Relaxed structures from a DFT study of the reaction N-GaEt2* + NH3 → N-GaEt(NH2)* + C2H6 (co-reactant's ligand exchange; following N-H* + GaEt3 → N-GaEt2* + C2H6; the grafted Ga is bonded to one N and one NH2 of the surface) on β-Si3N4(0001) with 6.0 NH2 and 6.0 NH per nm²

They can include metastable forms and reference structures, such as a clean host or a free molecule. Learned potentials proposed many of the starting structures, and made any amorphous part.

A slab (C4GaH57N70Si45), relaxed in r2SCAN+rVV10 with the first 60 atoms held:
177
Lattice="13.1581 0 0 -6.5791 11.3953 0 0 0 25" pbc="T T F"
H 10.907 0.976 6
H 6.859 1.361 6
H 1.971 1.461 6
H 4.328 4.775 6
H 0.28 5.159 6
H 8.55 5.26 6
H -2.251 8.573 6
H 6.859 8.958 6
H 1.971 9.058 6
H 4.546 1.866 6.36
H -0.657 2.727 6.36
H 9.268 3.005 6.359
H -2.033 5.664 6.36
H 5.922 6.525 6.36
H 2.69 6.803 6.359
H 4.546 9.463 6.36
H -0.657 10.323 6.36
H -3.89 10.602 6.359
N 8.772 0 7.197
Si 10.487 0.212 7.197
Si 7.731 1.378 7.197
Si 1.52 2.207 7.197
N -0.203 2.392 7.197
N 4.609 2.426 7.197
N 8.752 2.779 7.197
N 2.193 3.798 7.197
Si 3.908 4.011 7.197
Si 1.152 5.177 7.197
Si 8.099 6.006 7.197
N -1.97 6.225 7.197
N 6.376 6.19 7.197
N 2.173 6.577 7.197
N -4.386 7.597 7.197
Si -2.672 7.809 7.197
Si 7.731 8.975 7.197
Si 1.52 9.804 7.197
N -0.203 9.989 7.197
N 4.609 10.023 7.197
N -4.406 10.375 7.197
N 4.386 0 8.649
N 10.985 1.02 8.649
N 1.97 1.372 8.649
N 6.782 1.406 8.649
Si 5.059 1.591 8.649
Si -1.152 2.42 8.649
Si 9.251 3.586 8.649
N -2.193 3.798 8.649
N 4.406 4.818 8.649
N 0.203 5.205 8.649
N 8.549 5.171 8.649
Si -1.52 5.39 8.649
Si 5.427 6.218 8.649
Si 2.672 7.384 8.649
N 4.386 7.597 8.649
N -2.173 8.617 8.649
N 1.97 8.969 8.649
N 6.782 9.003 8.649
Si 5.059 9.188 8.649
Si -1.152 10.017 8.649
Si -3.908 11.183 8.649
Si 10.489 0.191 10.094
Si 7.737 1.382 10.093
Si 1.507 2.203 10.109
N -0.216 2.393 10.082
N 4.618 2.408 10.1
N 8.747 2.79 10.089
N 2.195 3.794 10.131
Si 3.914 3.996 10.103
Si 1.161 5.185 10.098
Si 8.087 6.013 10.101
N -1.959 6.219 10.09
N 6.361 6.19 10.095
N 2.185 6.583 10.088
N -4.375 7.601 10.137
Si -2.651 7.81 10.116
Si 7.744 8.988 10.101
Si 1.492 9.8 10.1
N -0.23 9.996 10.123
N 4.621 10.006 10.093
N -4.396 10.393 10.101
N 2.19 11.39 10.123
N 10.988 1 11.54
Si -1.191 2.418 11.514
Si 9.232 3.607 11.541
N 0.214 5.212 11.547
Si -1.504 5.373 11.535
Si 2.666 7.397 11.548
N 1.952 8.967 11.54
Si 5.083 9.173 11.55
N 1.932 1.376 11.58
N 6.798 1.41 11.556
Si 5.074 1.577 11.556
N 10.942 3.8 11.602
N 4.419 4.784 11.563
N 8.517 5.175 11.556
Si 5.415 6.199 11.558
N 4.386 7.588 11.641
N -2.148 8.596 11.591
N 6.803 9.008 11.555
Si -1.129 10.012 11.646
Si -3.915 11.201 11.568
N -2.196 11.394 11.67
N -0.213 2.466 12.884
N 8.764 2.717 12.926
N -2.027 6.207 12.921
N 6.417 6.217 12.943
N 2.179 6.498 12.917
N 4.596 10.034 12.935
N -4.405 10.315 12.949
Si 10.517 0.208 13.002
Si 7.778 1.327 12.973
Si 1.457 2.225 13.034
N 4.567 2.438 12.957
Si 3.885 4.016 13.023
Si 1.137 5.15 13.014
Si 8.11 6.005 13.02
Si -2.674 7.778 13.024
Si 7.724 8.951 13.022
Si 1.533 9.788 13.012
N -0.149 10.062 13.052
N 2.186 3.783 13.179
N -4.382 7.592 13.187
N 2.235 11.373 13.161
H 4.154 1.789 13.621
H 9.514 2.701 13.613
H -0.571 3.088 13.604
H -2.418 5.572 13.613
H 2.937 6.451 13.596
H 6.078 6.897 13.623
H 4.101 9.405 13.576
H -3.674 10.305 13.654
N 2.254 8.927 14.33
N 10.987 1.072 14.442
H 6.077 2.03 14.376
N 4.323 4.917 14.428
N 0.144 5.085 14.423
N 8.659 5.169 14.435
N 6.727 8.871 14.431
N 6.82 1.336 14.458
H 11.979 1.282 14.5
H 1.937 7.978 14.47
N -2.15 8.531 14.495
H 6.026 9.589 14.544
H 1.492 0.484 14.65
N 1.636 1.479 14.559
H 8.297 4.236 14.587
H 5.298 5.135 14.573
H -0.513 5.83 14.596
H 3.476 0.311 14.75
H -1.173 8.379 14.713
Ga -0.648 10.844 14.795
H 7.429 1.636 15.229
H 2.304 1.82 15.227
H 2.238 9.434 15.202
H 10.719 0.534 15.26
H 3.867 4.636 15.284
H 0.605 4.776 15.267
H 8.559 5.729 15.272
H -2.715 8.279 15.295
H 7.221 8.688 15.292
C 4.205 0.077 15.513
H 9.784 2.391 15.802
H 4.608 2.19 15.949
H -2.774 10.612 16.058
H 0.536 9.005 16.257
H 2.18 11.061 16.333
N 9.009 2.662 16.407
C 0.234 10.043 16.422
C 4.363 1.258 16.471
H 9.155 3.639 16.633
C 1.378 10.841 17.049
H 3.456 1.453 17.058
H -0.587 9.995 17.148
H 5.167 1.09 17.195
H 9.121 2.145 17.271
H 7.598 0.417 17.397
H 1.836 10.338 17.908

A slab (C4GaH57N70Si45), relaxed in r2SCAN+rVV10 with the first 60 atoms held:
177
Lattice="13.1581 0 0 -6.5791 11.3953 0 0 0 25" pbc="T T F"
H 10.907 0.976 6
H 6.859 1.361 6
H 1.971 1.461 6
H 4.328 4.775 6
H 0.28 5.159 6
H 8.55 5.26 6
H -2.251 8.573 6
H 6.859 8.958 6
H 1.971 9.058 6
H 4.546 1.866 6.36
H -0.657 2.727 6.36
H 9.268 3.005 6.359
H -2.033 5.664 6.36
H 5.922 6.525 6.36
H 2.69 6.803 6.359
H 4.546 9.463 6.36
H -0.657 10.323 6.36
H -3.89 10.602 6.359
N 8.772 0 7.197
Si 10.487 0.212 7.197
Si 7.731 1.378 7.197
Si 1.52 2.207 7.197
N -0.203 2.392 7.197
N 4.609 2.426 7.197
N 8.752 2.779 7.197
N 2.193 3.798 7.197
Si 3.908 4.011 7.197
Si 1.152 5.177 7.197
Si 8.099 6.006 7.197
N -1.97 6.225 7.197
N 6.376 6.19 7.197
N 2.173 6.577 7.197
N -4.386 7.597 7.197
Si -2.672 7.809 7.197
Si 7.731 8.975 7.197
Si 1.52 9.804 7.197
N -0.203 9.989 7.197
N 4.609 10.023 7.197
N -4.406 10.375 7.197
N 4.386 0 8.649
N 10.985 1.02 8.649
N 1.97 1.372 8.649
N 6.782 1.406 8.649
Si 5.059 1.591 8.649
Si -1.152 2.42 8.649
Si 9.251 3.586 8.649
N -2.193 3.798 8.649
N 4.406 4.818 8.649
N 0.203 5.205 8.649
N 8.549 5.171 8.649
Si -1.52 5.39 8.649
Si 5.427 6.218 8.649
Si 2.672 7.384 8.649
N 4.386 7.597 8.649
N -2.173 8.617 8.649
N 1.97 8.969 8.649
N 6.782 9.003 8.649
Si 5.059 9.188 8.649
Si -1.152 10.017 8.649
Si -3.908 11.183 8.649
Si 10.488 0.191 10.093
Si 7.738 1.384 10.093
Si 1.508 2.203 10.109
N -0.216 2.393 10.082
N 4.618 2.408 10.1
N 8.748 2.792 10.091
N 2.196 3.792 10.129
Si 3.915 3.995 10.102
Si 1.164 5.183 10.096
Si 8.086 6.011 10.104
N -1.959 6.22 10.09
N 6.36 6.189 10.094
N 2.185 6.583 10.088
N -4.376 7.6 10.135
Si -2.654 7.812 10.116
Si 7.744 8.987 10.102
Si 1.492 9.801 10.1
N -0.231 9.996 10.124
N 4.621 10.007 10.094
N -4.396 10.392 10.101
N 2.189 11.391 10.123
N 10.986 1.002 11.537
Si -1.19 2.417 11.513
Si 9.232 3.611 11.545
N 0.218 5.205 11.544
Si -1.498 5.373 11.529
Si 2.667 7.398 11.547
N 1.952 8.968 11.539
N 1.935 1.376 11.58
N 6.798 1.413 11.557
Si 5.073 1.575 11.556
N 10.944 3.802 11.608
N 4.415 4.786 11.561
N 8.514 5.176 11.563
Si 5.414 6.2 11.555
N 4.385 7.591 11.643
N -2.152 8.597 11.591
N 6.803 9.006 11.553
Si 5.085 9.174 11.552
Si -1.13 10.01 11.648
Si -3.916 11.199 11.569
N -2.197 11.392 11.673
N -0.209 2.46 12.882
N 8.778 2.71 12.934
N -2.006 6.222 12.913
N 6.412 6.209 12.935
N 2.177 6.5 12.918
N 4.609 10.043 12.938
N -4.415 10.316 12.95
Si 10.517 0.21 13
Si 7.778 1.325 12.973
Si 1.46 2.222 13.034
N 4.569 2.438 12.957
Si 3.889 4.017 13.024
Si 1.141 5.147 13.01
Si 8.101 6.01 13.036
Si -2.677 7.782 13.026
Si 7.718 8.947 13.025
Si 1.535 9.786 13.012
N -0.149 10.056 13.053
N 2.188 3.782 13.18
N -4.381 7.591 13.181
N 2.236 11.372 13.157
H 4.162 1.79 13.625
H 9.573 2.614 13.566
H -0.584 3.053 13.617
H 2.936 6.453 13.596
H 6.058 6.856 13.637
H 4.126 9.414 13.587
H -2.249 5.576 13.653
H -3.692 10.316 13.663
N 2.261 8.929 14.33
N 10.956 1.111 14.427
H 6.086 2.025 14.39
N 4.329 4.914 14.43
N 0.152 5.094 14.433
N 6.726 8.854 14.43
N 6.827 1.327 14.46
H 8.461 4.179 14.467
N 8.491 5.189 14.497
H 1.949 7.98 14.472
N -2.173 8.518 14.508
H 11.949 1.267 14.557
N 1.631 1.48 14.563
H 5.308 5.109 14.59
H 6.042 9.575 14.598
H 1.479 0.486 14.652
H -0.394 5.912 14.657
H 3.478 0.305 14.752
H -1.205 8.389 14.769
Ga -0.639 10.844 14.794
H 9.241 5.534 15.074
H 7.44 1.615 15.236
H 2.309 1.811 15.227
H 0.636 4.745 15.249
H 2.249 9.437 15.201
H 10.568 0.672 15.255
H 3.862 4.635 15.281
H -2.778 8.344 15.298
H 7.187 8.55 15.276
C 4.215 0.084 15.513
H 4.606 2.207 15.92
H 9.673 2.667 15.929
H -2.756 10.627 16.076
H 0.514 8.97 16.231
C 0.218 10.006 16.417
H 2.184 10.991 16.398
C 4.376 1.279 16.455
N 8.811 2.669 16.469
H 8.54 3.636 16.608
H 3.476 1.471 17.053
H -0.615 9.948 17.129
C 1.359 10.775 17.086
H 5.193 1.125 17.168
H 7.589 0.353 17.437
H 9.034 2.285 17.38
H 1.782 10.249 17.949

A slab (C4GaH57N70Si45), relaxed in r2SCAN+rVV10 with the first 60 atoms held:
177
Lattice="13.1581 0 0 -6.5791 11.3953 0 0 0 25" pbc="T T F"
H 10.907 0.976 6
H 6.859 1.361 6
H 1.971 1.461 6
H 4.328 4.775 6
H 0.28 5.159 6
H 8.55 5.26 6
H -2.251 8.573 6
H 6.859 8.958 6
H 1.971 9.058 6
H 4.546 1.866 6.36
H -0.657 2.727 6.36
H 9.268 3.005 6.359
H -2.033 5.664 6.36
H 5.922 6.525 6.36
H 2.69 6.803 6.359
H 4.546 9.463 6.36
H -0.657 10.323 6.36
H -3.89 10.602 6.359
N 8.772 0 7.197
Si 10.487 0.212 7.197
Si 7.731 1.378 7.197
Si 1.52 2.207 7.197
N -0.203 2.392 7.197
N 4.609 2.426 7.197
N 8.752 2.779 7.197
N 2.193 3.798 7.197
Si 3.908 4.011 7.197
Si 1.152 5.177 7.197
Si 8.099 6.006 7.197
N -1.97 6.225 7.197
N 6.376 6.19 7.197
N 2.173 6.577 7.197
N -4.386 7.597 7.197
Si -2.672 7.809 7.197
Si 7.731 8.975 7.197
Si 1.52 9.804 7.197
N -0.203 9.989 7.197
N 4.609 10.023 7.197
N -4.406 10.375 7.197
N 4.386 0 8.649
N 10.985 1.02 8.649
N 1.97 1.372 8.649
N 6.782 1.406 8.649
Si 5.059 1.591 8.649
Si -1.152 2.42 8.649
Si 9.251 3.586 8.649
N -2.193 3.798 8.649
N 4.406 4.818 8.649
N 0.203 5.205 8.649
N 8.549 5.171 8.649
Si -1.52 5.39 8.649
Si 5.427 6.218 8.649
Si 2.672 7.384 8.649
N 4.386 7.597 8.649
N -2.173 8.617 8.649
N 1.97 8.969 8.649
N 6.782 9.003 8.649
Si 5.059 9.188 8.649
Si -1.152 10.017 8.649
Si -3.908 11.183 8.649
Si 10.49 0.193 10.097
Si 7.737 1.384 10.091
Si 1.505 2.204 10.1
N -0.218 2.392 10.087
N 4.613 2.409 10.095
N 8.752 2.789 10.089
N 2.194 3.794 10.131
Si 3.914 3.997 10.101
Si 1.161 5.186 10.098
Si 8.088 6.011 10.102
N -1.96 6.217 10.091
N 6.362 6.19 10.095
N 2.184 6.584 10.088
N -4.375 7.6 10.139
Si -2.65 7.811 10.119
Si 7.742 8.985 10.101
Si 1.489 9.8 10.103
N -0.232 9.997 10.128
N 4.621 10.007 10.094
N -4.396 10.387 10.095
N 2.19 11.391 10.127
N 10.991 0.998 11.548
N 6.791 1.42 11.547
Si 5.066 1.575 11.549
Si -1.18 2.411 11.531
Si 9.24 3.603 11.542
N 0.214 5.212 11.547
Si -1.504 5.372 11.537
Si 2.667 7.4 11.547
N 1.94 8.966 11.547
N 1.933 1.368 11.558
N 10.953 3.794 11.613
N 4.421 4.785 11.56
N 8.521 5.169 11.556
Si 5.416 6.201 11.556
N 4.387 7.591 11.641
N -2.144 8.591 11.596
N 6.801 9.009 11.556
Si 5.081 9.176 11.553
Si -3.912 11.194 11.558
Si -1.132 10.012 11.657
N -2.198 11.392 11.661
N 4.537 2.425 12.946
N -0.194 2.451 12.913
N 8.771 2.712 12.924
N -2.027 6.203 12.923
N 6.418 6.214 12.942
N 2.195 6.486 12.912
N 4.58 10.034 12.938
N -4.396 10.302 12.936
Si 10.496 0.208 13.006
Si 7.764 1.338 12.967
Si 1.489 2.214 13.006
Si 3.885 4.013 13.017
Si 1.14 5.15 13.009
Si 8.111 5.996 13.024
Si -2.674 7.775 13.032
Si 7.729 8.944 13.021
Si 1.517 9.789 13.022
N -0.164 10.075 13.076
N 2.183 3.783 13.179
N 8.775 7.582 13.188
N 2.214 11.378 13.167
H 4.044 1.786 13.572
H 9.523 2.682 13.608
H -0.528 3.127 13.598
H -2.428 5.567 13.61
H 2.965 6.417 13.578
H 6.084 6.899 13.62
H 4.081 9.403 13.575
H -3.66 10.307 13.637
H 5.993 2.073 14.245
N 2.235 8.897 14.317
N 10.958 1.079 14.445
N 1.936 1.37 14.42
N 6.75 1.404 14.405
N 4.331 4.912 14.422
N 0.144 5.095 14.422
N 8.662 5.155 14.434
H 1.967 7.925 14.371
N 6.728 8.876 14.426
H 11.946 1.304 14.487
H 5.309 5.136 14.545
N -2.173 8.531 14.501
H 6.016 9.585 14.528
H 1.586 0.434 14.554
H 8.313 4.219 14.589
H -0.528 5.837 14.552
H -1.191 8.438 14.725
Ga -0.59 10.929 14.828
H 7.316 1.734 15.201
H 2.154 9.339 15.218
H -3.189 11.228 15.231
H 10.705 0.535 15.264
H 1.993 1.889 15.282
H 3.912 4.592 15.284
H 0.646 4.897 15.277
H 8.594 5.71 15.278
H -2.737 8.296 15.306
H 7.213 8.695 15.293
H 4.311 2.107 15.814
C -2.277 11.316 15.807
H 9.605 2.309 15.902
H 1.649 10.657 16.263
H 0.638 8.265 16.378
C 0.581 10.456 16.41
C 4.341 1.272 16.52
N 8.766 2.39 16.474
H -2.303 10.515 16.554
H 8.837 3.256 16.993
C 0.348 9.084 17.043
H 5.254 1.398 17.111
H 0.259 11.221 17.13
H 3.499 1.406 17.211
H 8.796 1.636 17.152
H -0.713 8.941 17.274
H 0.895 8.943 17.982

A slab (C2GaH51N70Si45), relaxed in r2SCAN+rVV10 with the first 60 atoms held:
169
Lattice="13.1581 0 0 -6.5791 11.3953 0 0 0 25" pbc="T T F"
H 10.907 0.976 6
H 6.859 1.361 6
H 1.971 1.461 6
H 4.328 4.775 6
H 0.28 5.159 6
H 8.55 5.26 6
H -2.251 8.573 6
H 6.859 8.958 6
H 1.971 9.058 6
H 4.546 1.866 6.36
H -0.657 2.727 6.36
H 9.268 3.005 6.359
H -2.033 5.664 6.36
H 5.922 6.525 6.36
H 2.69 6.803 6.359
H 4.546 9.463 6.36
H -0.657 10.323 6.36
H -3.89 10.602 6.359
N 8.772 0 7.197
Si 10.487 0.212 7.197
Si 7.731 1.378 7.197
Si 1.52 2.207 7.197
N -0.203 2.392 7.197
N 4.609 2.426 7.197
N 8.752 2.779 7.197
N 2.193 3.798 7.197
Si 3.908 4.011 7.197
Si 1.152 5.177 7.197
Si 8.099 6.006 7.197
N -1.97 6.225 7.197
N 6.376 6.19 7.197
N 2.173 6.577 7.197
N -4.386 7.597 7.197
Si -2.672 7.809 7.197
Si 7.731 8.975 7.197
Si 1.52 9.804 7.197
N -0.203 9.989 7.197
N 4.609 10.023 7.197
N -4.406 10.375 7.197
N 4.386 0 8.649
N 10.985 1.02 8.649
N 1.97 1.372 8.649
N 6.782 1.406 8.649
Si 5.059 1.591 8.649
Si -1.152 2.42 8.649
Si 9.251 3.586 8.649
N -2.193 3.798 8.649
N 4.406 4.818 8.649
N 0.203 5.205 8.649
N 8.549 5.171 8.649
Si -1.52 5.39 8.649
Si 5.427 6.218 8.649
Si 2.672 7.384 8.649
N 4.386 7.597 8.649
N -2.173 8.617 8.649
N 1.97 8.969 8.649
N 6.782 9.003 8.649
Si 5.059 9.188 8.649
Si -1.152 10.017 8.649
Si -3.908 11.183 8.649
N 8.773 0 10.124
Si 10.494 0.196 10.097
Si 7.738 1.386 10.094
Si 1.51 2.206 10.109
N -0.217 2.397 10.091
N 4.616 2.413 10.098
N 8.751 2.794 10.095
N 2.194 3.797 10.128
Si 3.915 4 10.104
Si 1.16 5.186 10.098
Si 8.085 6.009 10.099
N -1.96 6.223 10.093
N 6.36 6.183 10.095
N 2.184 6.583 10.09
N -4.381 7.597 10.126
Si -2.662 7.811 10.11
Si 7.736 8.981 10.099
Si 1.501 9.804 10.096
N -0.222 9.991 10.108
N 4.62 10.009 10.093
N -4.396 10.385 10.103
N 10.994 1.007 11.545
Si -1.182 2.425 11.536
N 0.211 5.222 11.55
Si -1.507 5.391 11.547
Si 2.669 7.397 11.547
N 1.969 8.972 11.533
N 6.787 8.963 11.54
Si 5.078 9.169 11.547
N 4.386 0 11.637
N 1.948 1.382 11.58
N 6.792 1.409 11.551
Si 5.066 1.581 11.557
Si 9.232 3.608 11.554
N 10.947 3.811 11.63
N 4.42 4.787 11.564
N 8.525 5.181 11.558
Si 5.419 6.198 11.561
N 4.385 7.585 11.646
N -2.178 8.621 11.576
Si -1.136 10.017 11.608
Si -3.912 11.193 11.57
N -0.204 2.48 12.923
N 8.748 2.721 12.941
N 6.422 6.215 12.948
N -2.01 6.25 12.937
N 2.174 6.522 12.929
N 4.597 10.044 12.932
Si 10.503 0.214 13.003
Si 7.76 1.327 12.972
Si 1.477 2.238 13.018
N 4.568 2.431 12.959
Si 3.899 4.005 13.024
Si 1.148 5.164 13.006
Si 8.118 6.023 13.016
Si -2.676 7.822 13.024
Si 7.715 8.966 13.01
Si 1.536 9.789 12.997
N -0.145 10.038 12.993
N -4.459 10.359 12.964
N 2.193 3.801 13.149
N -4.381 7.617 13.165
N 2.224 11.375 13.15
H 9.521 2.655 13.605
H -0.531 3.19 13.578
H -2.448 5.618 13.608
H 2.938 6.465 13.602
H 6.078 6.894 13.628
H 4.133 9.416 13.593
H -4.795 11.055 13.649
H 4.309 1.776 13.709
N 10.917 1.128 14.416
N 4.325 4.909 14.434
N 0.154 5.075 14.422
N 8.705 5.198 14.419
N 6.729 8.899 14.426
N 2.207 8.954 14.357
N 1.669 1.335 14.478
N 6.811 1.254 14.461
H 11.892 1.373 14.513
H 6.094 1.97 14.529
H 8.404 4.243 14.55
H 1.895 8.006 14.51
N -2.096 8.564 14.508
H 6.043 9.63 14.548
H 5.302 5.122 14.574
H -0.548 5.786 14.555
H -3.126 10.971 14.624
Ga -0.77 10.674 14.69
H 2.601 1.255 14.883
H -1.292 8.069 14.877
N 4.171 0.181 15.013
H 0.994 1.6 15.181
H -2.807 8.597 15.228
H 2.185 9.482 15.217
H 10.548 0.743 15.275
H 7.441 1.348 15.253
H 3.889 4.582 15.285
H 0.653 4.87 15.276
H 8.644 5.729 15.276
H 7.237 8.721 15.28
H 4.036 0.149 16.022
H 0.388 9.022 16.32
C -0.007 10.036 16.427
H 1.907 11.104 16.469
H -0.877 9.943 17.09
C 1.029 10.933 17.104
H 7.193 0.524 17.333
H 1.398 10.521 18.049

A slab (C2GaH51N70Si45), relaxed in r2SCAN+rVV10 with the first 60 atoms held:
169
Lattice="13.1581 0 0 -6.5791 11.3953 0 0 0 25" pbc="T T F"
H 10.907 0.976 6
H 6.859 1.361 6
H 1.971 1.461 6
H 4.328 4.775 6
H 0.28 5.159 6
H 8.55 5.26 6
H -2.251 8.573 6
H 6.859 8.958 6
H 1.971 9.058 6
H 4.546 1.866 6.36
H -0.657 2.727 6.36
H 9.268 3.005 6.359
H -2.033 5.664 6.36
H 5.922 6.525 6.36
H 2.69 6.803 6.359
H 4.546 9.463 6.36
H -0.657 10.323 6.36
H -3.89 10.602 6.359
N 8.772 0 7.197
Si 10.487 0.212 7.197
Si 7.731 1.378 7.197
Si 1.52 2.207 7.197
N -0.203 2.392 7.197
N 4.609 2.426 7.197
N 8.752 2.779 7.197
N 2.193 3.798 7.197
Si 3.908 4.011 7.197
Si 1.152 5.177 7.197
Si 8.099 6.006 7.197
N -1.97 6.225 7.197
N 6.376 6.19 7.197
N 2.173 6.577 7.197
N -4.386 7.597 7.197
Si -2.672 7.809 7.197
Si 7.731 8.975 7.197
Si 1.52 9.804 7.197
N -0.203 9.989 7.197
N 4.609 10.023 7.197
N -4.406 10.375 7.197
N 4.386 0 8.649
N 10.985 1.02 8.649
N 1.97 1.372 8.649
N 6.782 1.406 8.649
Si 5.059 1.591 8.649
Si -1.152 2.42 8.649
Si 9.251 3.586 8.649
N -2.193 3.798 8.649
N 4.406 4.818 8.649
N 0.203 5.205 8.649
N 8.549 5.171 8.649
Si -1.52 5.39 8.649
Si 5.427 6.218 8.649
Si 2.672 7.384 8.649
N 4.386 7.597 8.649
N -2.173 8.617 8.649
N 1.97 8.969 8.649
N 6.782 9.003 8.649
Si 5.059 9.188 8.649
Si -1.152 10.017 8.649
Si -3.908 11.183 8.649
N 8.772 0 10.125
Si 10.493 0.196 10.098
Si 7.738 1.387 10.094
Si 1.51 2.206 10.109
N -0.217 2.395 10.092
N 4.616 2.413 10.098
N 8.751 2.794 10.094
N 2.194 3.797 10.128
Si 3.915 4 10.103
Si 1.16 5.186 10.098
Si 8.085 6.01 10.099
N -1.959 6.223 10.092
N 6.36 6.183 10.095
N 2.184 6.583 10.089
N -4.38 7.597 10.127
Si -2.661 7.811 10.11
Si 7.736 8.981 10.099
Si 1.5 9.803 10.097
N -0.222 9.991 10.109
N 4.619 10.008 10.093
N -4.397 10.384 10.103
N 10.994 1.005 11.547
Si -1.182 2.422 11.537
N 0.212 5.222 11.549
Si -1.506 5.389 11.545
Si 2.669 7.397 11.546
N 1.966 8.97 11.535
N 6.786 8.962 11.54
Si 5.077 9.168 11.548
N 4.385 0 11.636
N 1.947 1.382 11.58
N 6.792 1.413 11.551
Si 5.066 1.581 11.556
Si 9.234 3.609 11.552
N 10.948 3.809 11.627
N 4.422 4.785 11.564
N 8.525 5.181 11.558
Si 5.42 6.198 11.561
N 4.385 7.584 11.646
N -2.177 8.62 11.577
Si -1.137 10.018 11.61
Si -3.913 11.194 11.569
N -0.204 2.48 12.925
N 8.754 2.721 12.939
N -2.011 6.246 12.933
N 6.424 6.217 12.948
N 2.181 6.515 12.926
N 4.591 10.041 12.933
Si 10.501 0.213 13.005
Si 7.761 1.333 12.971
Si 1.477 2.236 13.019
N 4.563 2.429 12.958
Si 3.897 4.004 13.023
Si 1.147 5.162 13.006
Si 8.12 6.024 13.016
Si -2.672 7.819 13.025
Si 7.716 8.965 13.009
Si 1.532 9.79 13
N -0.147 10.047 12.996
N -4.461 10.36 12.962
N 2.192 3.8 13.15
N -4.378 7.618 13.166
N 2.22 11.377 13.156
H 9.527 2.655 13.602
H -0.533 3.188 13.58
H -2.446 5.614 13.606
H 2.951 6.447 13.592
H 6.082 6.896 13.628
H 4.127 9.414 13.594
H -4.805 11.056 13.643
H 4.298 1.775 13.705
N 10.917 1.125 14.418
N 4.326 4.908 14.432
N 0.155 5.08 14.422
N 8.705 5.197 14.419
N 2.191 8.938 14.355
N 6.732 8.903 14.427
N 1.672 1.331 14.476
N 6.798 1.284 14.45
H 11.893 1.366 14.516
H 6.087 2.009 14.497
H 8.405 4.242 14.548
H 1.912 7.973 14.454
N -2.083 8.549 14.509
H 6.043 9.632 14.541
H 5.302 5.127 14.568
H -0.548 5.791 14.554
H -3.117 10.935 14.567
Ga -0.754 10.703 14.693
H 2.606 1.229 14.876
H -1.275 8.053 14.867
N 4.153 0.136 15.015
H 1.006 1.602 15.186
H -2.787 8.574 15.236
H 2.118 9.428 15.233
H 10.548 0.736 15.275
H 7.411 1.375 15.255
H 3.893 4.586 15.286
H 0.656 4.883 15.278
H 8.644 5.727 15.277
H 7.25 8.748 15.281
H 3.981 0.046 16.015
H 0.436 8.139 16.384
C 0.126 10.301 16.444
H 1.181 10.6 16.417
C -0.008 8.899 17.035
H -0.344 11.021 17.129
H -1.057 8.628 17.178
H 0.478 8.804 18.011
